Relaxed structures: P4/nmm CaHBr(001) on Pnma YScO3(001)

6 cells of CaHBr(001) on 2 of YScO3(001), with [100] along [010]; the film is strained by +2.7% and −0.8% in the plane and −1.6% along its normal. The learned potential PET-MAD placed the film on the substrate, for up to three pairs of terminations. DFT then relaxed up to 6 Å on each side of the interface, with the rest of the substrate held and the rest of the film rigid, and the same atoms of each slab alone.

The interface (36 Br, 36 Ca, 36 H, 84 O, 28 Sc and 28 Y atoms), relaxed in r2SCAN+rVV10:
248
Lattice="0 7.8883 0 -11.4296 0 0 0 0 53.76" pbc="T T F"
O -9.337 0.181 6.633
O -3.622 0.181 6.633
O -9.34 3.762 6.629
O -3.625 3.762 6.629
O -11.103 5.915 6.898
O -5.389 5.915 6.898
Y -8.353 1.974 7.369
Y -2.638 1.974 7.369
Sc -11.206 3.983 7.413
Sc -5.491 3.983 7.413
Y -8.82 5.918 7.401
Y -3.105 5.918 7.401
Sc -11.205 7.848 7.419
Sc -5.49 7.848 7.419
O -6.083 1.972 7.665
O -0.369 1.972 7.665
O -7.368 4.486 8.486
O -1.653 4.486 8.486
O -7.363 7.343 8.488
O -1.648 7.343 8.488
O -10.348 4.363 9.176
O -4.633 4.363 9.176
O -10.343 7.458 9.176
O -4.629 7.458 9.176
O -8.898 1.971 9.444
O -3.183 1.971 9.444
Y -6.072 5.912 9.954
Y -0.357 5.912 9.954
Sc -8.53 3.961 10.121
Sc -2.815 3.961 10.121
Sc -8.528 7.87 10.121
Sc -2.813 7.87 10.121
Y -11.048 1.973 10.231
Y -5.333 1.973 10.231
O -8.233 5.916 10.822
O -2.518 5.916 10.822
O -6.818 0.572 11.161
O -1.103 0.572 11.161
O -6.818 3.376 11.16
O -1.103 3.376 11.16
O -9.674 0.532 11.793
O -3.959 0.532 11.793
O -9.674 3.413 11.793
O -3.959 3.413 11.793
O -11.104 5.916 12.116
O -5.389 5.916 12.116
Y -8.208 1.972 12.716
Y -2.494 1.972 12.716
Sc -5.715 0 12.818
Sc 0 0 12.818
Sc -5.715 3.944 12.818
Sc 0 3.944 12.818
Y -8.936 5.916 12.921
Y -3.221 5.916 12.921
O -6.041 1.972 13.521
O -0.326 1.972 13.521
O -7.471 4.476 13.844
O -1.756 4.476 13.844
O -7.471 7.357 13.844
O -1.756 7.357 13.844
O -10.328 4.476 14.502
O -4.613 4.476 14.502
O -10.328 7.357 14.502
O -4.613 7.357 14.502
O -8.898 1.972 14.825
O -3.183 1.972 14.825
Y -6.079 5.916 15.424
Y -0.364 5.916 15.424
Sc -8.572 0 15.527
Sc -2.857 0 15.527
Sc -8.572 3.944 15.527
Sc -2.857 3.944 15.527
Y -11.066 1.972 15.629
Y -5.351 1.972 15.629
O -8.246 5.916 16.229
O -2.531 5.916 16.229
O -6.816 0.532 16.552
O -1.102 0.532 16.552
O -6.816 3.413 16.552
O -1.102 3.413 16.552
O -9.674 0.532 17.21
O -3.959 0.532 17.21
O -9.674 3.413 17.21
O -3.959 3.413 17.21
O -11.104 5.916 17.533
O -5.389 5.916 17.533
Y -8.208 1.972 18.133
Y -2.494 1.972 18.133
Sc -5.715 0 18.235
Sc 0 0 18.235
Sc -5.715 3.944 18.235
Sc 0 3.944 18.235
Y -8.936 5.916 18.338
Y -3.221 5.916 18.338
O -6.041 1.972 18.937
O -0.326 1.972 18.937
O -7.471 4.476 19.261
O -1.756 4.476 19.261
O -7.471 7.357 19.261
O -1.756 7.357 19.261
O -10.275 4.499 19.877
O -4.55 4.503 19.877
O -10.273 7.327 19.876
O -4.549 7.331 19.877
O -8.888 1.966 20.317
O -3.168 1.974 20.294
Y -6.086 5.917 20.82
Y -0.387 5.914 20.788
Sc -2.874 0.009 20.944
Sc -2.876 3.937 20.943
Sc -8.582 3.953 20.939
Sc -8.58 7.875 20.936
Y -11.069 1.977 21.08
Y -5.369 1.976 21.133
O -8.283 5.912 21.647
O -2.543 5.918 21.647
O -6.669 0.192 21.739
O -0.901 0.232 21.699
O -0.912 3.708 21.705
O -6.666 3.756 21.73
O -4.01 0.565 22.657
O -9.631 3.448 22.718
O -4.004 3.414 22.673
O -9.597 0.419 22.77
O -5.366 5.924 23.122
O -10.989 5.908 23.307
Sc -5.863 0.012 23.523
Sc -0.188 3.948 23.52
Sc -5.885 3.952 23.521
Sc -0.206 7.867 23.521
O -6.263 1.981 23.593
Y -3.105 5.895 23.701
Y -8.747 5.969 23.721
Y -8.407 1.971 23.838
O -0.4 1.962 23.764
Y -2.651 1.974 23.892
O -2.007 4.137 24.38
O -2.03 7.68 24.363
O -7.573 4.186 24.742
O -7.546 7.674 24.765
Br -5.016 1.975 26.328
Br -5.037 5.913 26.318
Br -9.491 1.979 26.499
Br -9.584 5.927 26.568
Br -1.538 1.97 26.79
Br -1.534 5.92 26.869
Ca -7.322 4.013 27.134
Ca -7.314 7.836 27.149
Ca -3.409 3.95 27.963
Ca -3.409 7.885 27.963
Ca -11.175 3.957 28.094
Ca -11.175 7.882 28.099
H -7.275 1.974 28.726
H -7.277 5.92 28.715
H -5.442 3.958 28.898
H -5.443 7.879 28.896
H -9.127 0.004 28.975
H -9.128 3.949 28.971
H -3.491 1.974 29.144
H -3.51 5.918 29.15
H -11.091 1.976 29.187
H -11.09 5.918 29.234
H -1.606 0.023 29.26
H -1.605 3.924 29.258
Ca -9.091 1.976 30.229
Ca -5.475 1.975 30.175
Ca -9.099 5.919 30.243
Ca -5.471 5.918 30.203
Ca -1.599 1.974 30.516
Ca -1.6 5.918 30.488
Br -11.106 0.002 31.603
Br -7.296 0.002 31.603
Br -3.487 0.002 31.603
Br -11.106 3.947 31.603
Br -7.296 3.947 31.603
Br -3.487 3.947 31.603
Br -9.199 1.976 34.222
Br -5.389 1.976 34.222
Br -1.579 1.976 34.222
Br -9.199 5.92 34.222
Br -5.389 5.92 34.222
Br -1.579 5.92 34.222
Ca -11.104 0.004 35.511
Ca -7.294 0.004 35.511
Ca -3.484 0.004 35.511
Ca -11.104 3.949 35.511
Ca -7.294 3.949 35.511
Ca -3.484 3.949 35.511
H -9.197 0.001 36.791
H -5.387 0.001 36.791
H -1.578 0.001 36.791
H -11.108 1.978 36.787
H -7.298 1.978 36.787
H -3.488 1.978 36.787
H -9.197 3.945 36.791
H -5.387 3.945 36.791
H -1.578 3.945 36.791
H -11.108 5.923 36.787
H -7.298 5.923 36.787
H -3.488 5.923 36.787
Ca -9.201 1.974 38.068
Ca -5.391 1.974 38.068
Ca -1.582 1.974 38.068
Ca -9.201 5.919 38.068
Ca -5.391 5.919 38.068
Ca -1.582 5.919 38.068
Br -11.106 0.002 39.356
Br -7.296 0.002 39.356
Br -3.487 0.002 39.356
Br -11.106 3.947 39.356
Br -7.296 3.947 39.356
Br -3.487 3.947 39.356
Br -9.199 1.976 41.976
Br -5.389 1.976 41.976
Br -1.579 1.976 41.976
Br -9.199 5.92 41.976
Br -5.389 5.92 41.976
Br -1.579 5.92 41.976
Ca -11.11 0.006 43.252
Ca -7.301 0.006 43.252
Ca -3.491 0.006 43.252
Ca -11.11 3.95 43.252
Ca -7.301 3.95 43.252
Ca -3.491 3.95 43.252
H -9.204 0.005 44.536
H -5.394 0.005 44.536
H -1.584 0.005 44.536
H -11.107 1.981 44.533
H -7.297 1.981 44.533
H -3.488 1.981 44.533
H -9.204 3.949 44.536
H -5.394 3.949 44.536
H -1.584 3.949 44.536
H -11.107 5.925 44.533
H -7.297 5.925 44.533
H -3.488 5.925 44.533
Ca -9.202 1.98 45.809
Ca -5.392 1.98 45.809
Ca -1.582 1.98 45.809
Ca -9.202 5.924 45.809
Ca -5.392 5.924 45.809
Ca -1.582 5.924 45.809
Br -11.107 0.009 47.148
Br -7.298 0.009 47.148
Br -3.488 0.009 47.148
Br -11.107 3.954 47.148
Br -7.298 3.954 47.148
Br -3.488 3.954 47.148

The strained slab of P4/nmm CaHBr(001) alone (36 Br, 36 Ca and 36 H atoms), relaxed in r2SCAN+rVV10:
108
Lattice="0 7.8883 0 -11.4296 0 0 0 0 34.56" pbc="T T F"
Br -9.188 1.972 6.921
Br -5.378 1.973 6.922
Br -1.566 1.973 6.92
Br -9.189 5.915 6.921
Br -5.38 5.918 6.922
Br -1.57 5.919 6.921
Ca -11.093 0.005 8.254
Ca -7.282 0.001 8.257
Ca -3.472 0.003 8.254
Ca -11.092 3.948 8.256
Ca -7.282 3.948 8.257
Ca -3.472 3.946 8.257
H -9.188 0.002 9.535
H -5.377 0.001 9.536
H -1.568 0.003 9.536
H -11.091 1.973 9.534
H -7.282 1.973 9.534
H -3.471 1.972 9.535
H -9.189 3.944 9.535
H -5.378 3.946 9.536
H -1.568 3.946 9.537
H -11.092 5.916 9.534
H -7.282 5.917 9.535
H -3.472 5.917 9.535
Ca -9.187 1.973 10.816
Ca -5.377 1.973 10.817
Ca -1.567 1.972 10.818
Ca -9.188 5.917 10.817
Ca -5.376 5.917 10.819
Ca -1.567 5.917 10.816
Br -11.091 3.941 12.095
Br -7.281 3.941 12.095
Br -3.471 3.941 12.095
Br -11.091 7.885 12.095
Br -7.281 7.885 12.095
Br -3.471 7.885 12.095
Br -9.183 1.971 14.714
Br -5.373 1.971 14.714
Br -1.563 1.971 14.714
Br -9.183 5.915 14.714
Br -5.373 5.915 14.714
Br -1.563 5.915 14.714
Ca -11.088 3.943 16.003
Ca -7.278 3.943 16.003
Ca -3.468 3.943 16.003
Ca -11.088 7.887 16.003
Ca -7.278 7.887 16.003
Ca -3.468 7.887 16.003
H -11.092 1.973 17.279
H -7.282 1.973 17.279
H -3.473 1.973 17.279
H -9.181 3.94 17.283
H -5.372 3.94 17.283
H -1.562 3.94 17.283
H -11.092 5.917 17.279
H -7.282 5.917 17.279
H -3.473 5.917 17.279
H -9.181 7.884 17.283
H -5.372 7.884 17.283
H -1.562 7.884 17.283
Ca -9.186 1.969 18.56
Ca -5.376 1.969 18.56
Ca -1.566 1.969 18.56
Ca -9.186 5.913 18.56
Ca -5.376 5.913 18.56
Ca -1.566 5.913 18.56
Br -11.091 3.941 19.848
Br -7.281 3.941 19.848
Br -3.471 3.941 19.848
Br -11.091 7.885 19.848
Br -7.281 7.885 19.848
Br -3.471 7.885 19.848
Br -9.183 1.971 22.468
Br -5.373 1.971 22.468
Br -1.563 1.971 22.468
Br -9.183 5.915 22.468
Br -5.373 5.915 22.468
Br -1.563 5.915 22.468
Ca -11.095 0.001 23.744
Ca -7.285 0.001 23.744
Ca -3.475 0.001 23.744
Ca -11.095 3.945 23.744
Ca -7.285 3.945 23.744
Ca -3.475 3.945 23.744
H -9.188 0 25.028
H -5.378 0 25.028
H -1.569 0 25.028
H -11.092 1.976 25.025
H -7.282 1.976 25.025
H -3.472 1.976 25.025
H -9.188 3.944 25.028
H -5.378 3.944 25.028
H -1.569 3.944 25.028
H -11.092 5.92 25.025
H -7.282 5.92 25.025
H -3.472 5.92 25.025
Ca -9.186 1.974 26.301
Ca -5.376 1.974 26.301
Ca -1.567 1.974 26.301
Ca -9.186 5.918 26.301
Ca -5.376 5.918 26.301
Ca -1.567 5.918 26.301
Br -11.092 0.004 27.64
Br -7.282 0.004 27.64
Br -3.472 0.004 27.64
Br -11.092 3.948 27.64
Br -7.282 3.948 27.64
Br -3.472 3.948 27.64
